Relaxed surfaces of HfZr3O8 (I-42m)

Miller indices refer to the conventional cell with roughly a = 5.1 Å, c = 10.6 Å. A slab's termination, or an adsorbate's site, needn't be the most stable one. Unless it was free, the lattice is the bulk crystal's, which may come from another functional.

A (001) slab (4 Hf, 32 O and 12 Zr atoms), relaxed in r2SCAN with the first 16 atoms held:
48
Lattice="5.0844 5.0844 0 -5.0844 5.0844 0 0 0 24.8863" pbc="T T F"
Zr 0 2.542 9.888
Zr -2.542 5.084 9.888
Zr 2.542 5.084 9.888
Zr 0 7.627 9.888
O 1.271 1.271 10.919
O -1.271 3.814 10.919
O 3.814 3.814 10.919
O 1.271 6.355 10.919
O -1.278 1.278 11.476
O -3.807 3.807 11.476
O 1.278 3.807 11.476
O -1.278 6.362 11.476
Zr 0 0 12.499
Hf -2.542 2.542 12.499
Hf 2.542 2.542 12.499
Zr 0 5.084 12.499
O 1.131 3.957 6.287
O 4.039 6.126 6.282
O -1.38 6.47 6.299
O 1.467 8.697 6.295
Zr -2.303 2.303 7.184
Zr 2.387 2.696 7.189
Hf -4.851 4.85 7.239
Hf -0.15 5.234 7.246
O -1.236 3.761 8.137
O -3.754 6.312 8.135
O 1.325 6.319 8.136
O -1.229 8.838 8.135
O -1.276 1.276 8.918
O 1.354 3.731 8.921
O -3.862 3.862 8.932
O -1.143 6.229 8.937
O -1.163 3.693 13.454
O 3.807 3.806 13.459
O -3.694 6.25 13.454
O 1.277 6.362 13.459
O -3.742 3.745 14.233
O 1.34 3.744 14.234
O -1.198 6.285 14.24
O 3.885 6.282 14.239
Zr -0.133 2.675 15.165
Zr 2.799 4.827 15.176
Zr -2.675 5.217 15.166
Zr 0.258 7.371 15.175
O 1.168 1.382 16.1
O -1.374 3.924 16.099
O 1.5 6.119 16.107
O -1.039 8.665 16.107

A (001) slab (4 Hf, 32 O and 12 Zr atoms), relaxed in r2SCAN with the first 16 atoms held:
48
Lattice="5.0844 5.0844 0 -5.0844 5.0844 0 0 0 24.8863" pbc="T T F"
O 1.131 3.957 6.285
O 4.039 6.126 6.281
O -1.38 6.47 6.297
O 1.467 8.697 6.293
Zr -2.303 2.303 7.182
Zr 2.387 2.696 7.188
Hf -4.851 4.85 7.238
Hf -0.15 5.234 7.245
O -1.236 3.761 8.135
O -3.754 6.312 8.134
O 1.325 6.319 8.134
O -1.229 8.838 8.134
O -1.276 1.276 8.916
O 1.354 3.731 8.919
O -3.862 3.862 8.93
O -1.143 6.229 8.936
Zr -0.009 2.553 9.873
Zr -2.552 5.094 9.882
Zr 2.544 5.081 9.873
Zr 0.002 7.623 9.885
O 1.358 6.428 10.842
O -1.335 8.823 10.844
O 1.336 1.346 10.852
O -1.338 3.757 10.853
O -3.836 3.84 11.529
O 1.242 3.855 11.522
O -1.22 1.228 11.587
O -1.224 6.327 11.597
Hf -2.554 2.563 12.435
Hf 2.514 2.57 12.436
Zr -5.058 5.078 12.609
Zr 0.003 5.068 12.611
O -1.088 3.542 13.453
O -3.537 6.179 13.454
O 1.404 6.308 13.453
O -1.219 8.769 13.454
O -3.662 3.679 14.258
O 1.411 3.668 14.256
O -0.981 0.981 14.385
O -0.975 6.069 14.393
Zr -0.046 2.581 15.209
Zr 2.952 4.631 15.235
Zr -2.579 5.134 15.211
Zr 0.459 7.223 15.236
O 1.32 1.351 16.14
O -1.341 3.772 16.139
O 1.694 5.961 16.152
O -0.872 8.481 16.153

A (001) slab (4 Hf, 32 O and 12 Zr atoms), relaxed in r2SCAN with the first 16 atoms held:
48
Lattice="5.0844 5.0844 0 -5.0844 5.0844 0 0 0 24.8863" pbc="T T F"
O 1.168 1.382 6.288
O -1.374 3.924 6.288
O 1.5 6.119 6.281
O -1.039 8.665 6.281
Zr -0.133 2.675 7.223
Zr 2.799 4.827 7.212
Zr -2.675 5.217 7.222
Zr 0.258 7.371 7.213
O -1.198 6.285 8.148
O 3.885 6.282 8.148
O -3.742 3.745 8.154
O 1.34 3.744 8.154
O -1.163 3.693 8.934
O 3.807 3.806 8.929
O -3.694 6.25 8.933
O 1.277 6.362 8.929
Zr -0.014 0.015 9.878
Hf -2.557 2.558 9.889
Hf 2.511 2.568 9.886
Zr -0.027 5.107 9.875
O -1.277 1.288 10.848
O -3.814 3.824 10.85
O 1.26 3.836 10.855
O -1.286 6.387 10.851
O 1.27 1.3 11.542
O -1.287 3.826 11.541
O 3.809 3.82 11.546
O 1.285 6.375 11.546
Zr -0.021 2.579 12.52
Zr -2.56 5.122 12.513
Zr 2.526 5.102 12.524
Zr -0.019 7.641 12.513
O -1.051 6.143 13.446
O -1.203 1.214 13.462
O 1.458 3.632 13.46
O -3.772 3.78 13.452
O -1.099 3.645 14.309
O -3.626 6.188 14.311
O 1.447 6.194 14.312
O -1.101 8.724 14.312
Zr -2.157 2.166 15.243
Zr 2.474 2.618 15.225
Hf -4.701 4.708 15.197
Hf -0.065 5.158 15.177
O -0.898 0.906 16.133
O -3.468 3.473 16.129
O 1.22 3.878 16.126
O -1.293 6.394 16.119

A (001) slab with H2O added as an adsorbate (2 H, 4 Hf, 33 O and 12 Zr atoms), relaxed in r2SCAN with the first 16 atoms held:
51
Lattice="5.0844 5.0844 0 -5.0844 5.0844 0 0 0 24.8863" pbc="T T F"
O 1.131 3.957 6.285
O 4.039 6.126 6.281
O -1.38 6.47 6.297
O 1.467 8.697 6.293
Zr -2.303 2.303 7.182
Zr 2.387 2.696 7.188
Hf -4.851 4.85 7.238
Hf -0.15 5.234 7.245
O -1.236 3.761 8.135
O -3.754 6.312 8.134
O 1.325 6.319 8.134
O -1.229 8.838 8.134
O -1.276 1.276 8.916
O 1.354 3.731 8.919
O -3.862 3.862 8.93
O -1.143 6.229 8.936
Zr -0.001 2.55 9.871
Zr -2.537 5.079 9.887
Zr 2.531 5.094 9.877
Zr -0.006 7.638 9.877
O -3.718 6.445 10.821
O 1.349 6.446 10.835
O -1.359 3.712 10.861
O 3.726 3.731 10.865
O 1.205 3.86 11.509
O 1.229 8.924 11.509
O -1.244 6.283 11.626
O 3.852 6.282 11.602
Hf 2.472 2.547 12.409
Hf 2.486 7.615 12.424
Zr -0.023 10.089 12.62
Zr -0.03 5.031 12.662
O -3.715 6.277 13.426
O -1.257 3.62 13.501
O 1.491 6.176 13.47
O -1.136 8.573 13.484
O 1.374 3.655 14.18
O 1.359 8.741 14.191
O 4.083 6.003 14.39
O -0.995 5.994 14.478
Zr 0.386 2.152 15.186
Zr 2.511 5.02 15.175
Zr -0.035 7.623 15.208
Zr -2.235 4.596 15.292
O -3.437 6.065 16.142
O -1.375 8.762 16.149
O -0.895 3.385 16.17
O 1.341 6.253 16.183
O 1.445 8.59 16.927
H 1.636 7.638 17.146
H 1.036 9.09 17.64

A (001) slab with H2O added as an adsorbate (2 H, 4 Hf, 33 O and 12 Zr atoms), relaxed in r2SCAN with the first 16 atoms held:
51
Lattice="5.0844 5.0844 0 -5.0844 5.0844 0 0 0 24.8863" pbc="T T F"
O 1.168 1.382 6.288
O -1.374 3.924 6.288
O 1.5 6.119 6.281
O -1.039 8.665 6.281
Zr -0.133 2.675 7.223
Zr 2.799 4.827 7.212
Zr -2.675 5.217 7.222
Zr 0.258 7.371 7.213
O -1.198 6.285 8.148
O 3.885 6.282 8.148
O -3.742 3.745 8.154
O 1.34 3.744 8.154
O -1.163 3.693 8.934
O 3.807 3.806 8.929
O -3.694 6.25 8.933
O 1.277 6.362 8.929
Zr -0.028 0.036 9.874
Hf -2.579 2.582 9.89
Hf 2.518 2.562 9.885
Zr -0.026 5.109 9.876
O -3.789 3.888 10.847
O 1.314 3.884 10.832
O -1.335 6.332 10.856
O 3.743 6.345 10.86
O 1.227 1.332 11.499
O 1.228 6.416 11.52
O -1.275 3.799 11.571
O -1.264 8.871 11.587
Zr 2.486 5.115 12.448
Zr -2.607 5.123 12.459
Zr -0.046 2.526 12.57
Zr -0.033 7.625 12.614
O 1.302 3.795 13.434
O -3.649 3.685 13.476
O 3.963 6.11 13.479
O -1.256 6.251 13.497
O 1.362 6.249 14.212
O -3.727 6.254 14.196
O -1.085 3.575 14.336
O -1.072 8.662 14.432
Hf 0.316 4.773 15.15
Hf -0.049 0.072 15.189
Zr 2.479 7.638 15.187
Zr -2.271 7.244 15.281
O 1.559 3.608 16.12
O -0.949 6.003 16.148
O 3.716 6.312 16.132
O 1.272 8.873 16.159
O -3.699 6.16 16.91
H -3.484 5.256 17.23
H 0.943 1.636 17.559

A (001) slab with H2O added as an adsorbate (2 H, 4 Hf, 33 O and 12 Zr atoms), relaxed in r2SCAN with the first 16 atoms held:
51
Lattice="5.0844 5.0844 0 -5.0844 5.0844 0 0 0 24.8863" pbc="T T F"
O 1.168 1.382 6.288
O -1.374 3.924 6.288
O 1.5 6.119 6.281
O -1.039 8.665 6.281
Zr -0.133 2.675 7.223
Zr 2.799 4.827 7.212
Zr -2.675 5.217 7.222
Zr 0.258 7.371 7.213
O -1.198 6.285 8.148
O 3.885 6.282 8.148
O -3.742 3.745 8.154
O 1.34 3.744 8.154
O -1.163 3.693 8.934
O 3.807 3.806 8.929
O -3.694 6.25 8.933
O 1.277 6.362 8.929
Hf 2.49 2.556 9.834
Zr -0.029 5.102 9.907
Zr 5.07 5.097 9.909
Hf 2.479 7.658 9.855
O -1.313 6.412 10.797
O 3.767 6.398 10.773
O -3.598 4.006 10.896
O 1.468 3.99 10.867
O 1.292 1.458 11.469
O 1.294 6.565 11.519
O -1.015 4.015 11.669
O -0.987 9.084 11.682
Zr -2.427 5.345 12.43
Zr 2.664 5.342 12.4
Zr 0.276 2.778 12.63
Zr 0.234 7.866 12.749
O -1.077 1.433 13.401
O 1.665 3.942 13.513
O -1.089 6.465 13.482
O -3.356 3.928 13.631
O -3.581 6.465 14.135
O 1.6 6.385 14.162
O -0.729 3.765 14.52
O -0.693 8.781 14.536
Zr -2.011 2.365 15.107
Hf 0.696 4.923 15.252
Hf -4.494 5.067 15.31
Zr -2.01 7.363 15.309
O -0.894 1.102 16.08
O 1.952 3.756 16.183
O -0.405 6.348 16.177
O 1.502 8.377 16.285
H 0.803 7.687 16.422
O -3.051 5.891 16.57
H -2.583 5.464 17.288

A (001) slab with H2O added as an adsorbate (2 H, 4 Hf, 33 O and 12 Zr atoms), relaxed in r2SCAN with the first 16 atoms held:
51
Lattice="5.0844 5.0844 0 -5.0844 5.0844 0 0 0 24.8863" pbc="T T F"
O 1.131 3.957 6.285
O 4.039 6.126 6.281
O -1.38 6.47 6.297
O 1.467 8.697 6.293
Zr -2.303 2.303 7.182
Zr 2.387 2.696 7.188
Hf -4.851 4.85 7.238
Hf -0.15 5.234 7.245
O -1.236 3.761 8.135
O -3.754 6.312 8.134
O 1.325 6.319 8.134
O -1.229 8.838 8.134
O -1.276 1.276 8.916
O 1.354 3.731 8.919
O -3.862 3.862 8.93
O -1.143 6.229 8.936
Zr -0.012 2.565 9.87
Zr -2.545 5.083 9.882
Zr 2.523 5.098 9.885
Zr -0.006 7.639 9.877
O 1.359 1.371 10.818
O -1.39 3.699 10.857
O 3.705 3.711 10.851
O 1.35 6.457 10.853
O 1.185 3.886 11.501
O 1.208 8.934 11.471
O 3.832 6.27 11.629
O -1.238 6.278 11.652
Hf 2.463 2.569 12.382
Hf 2.475 7.64 12.413
Zr 0.015 10.103 12.618
Zr -0.026 5.05 12.723
O -3.714 6.297 13.41
O -1.243 3.588 13.523
O -1.193 8.657 13.502
O 1.46 6.264 13.558
O 1.405 3.628 14.114
O 1.334 8.809 14.087
O -0.962 5.967 14.5
O 4.103 6.011 14.463
Zr 2.775 4.71 15.126
Zr 0.431 2.151 15.193
Zr 0.221 7.47 15.206
Zr -2.241 4.549 15.318
O -3.388 6.061 16.112
O -1.22 8.538 16.14
O -0.651 3.552 16.192
O 1.221 5.647 16.248
H 0.537 4.959 16.43
O 1.712 8.217 16.523
H 2.069 7.721 17.261
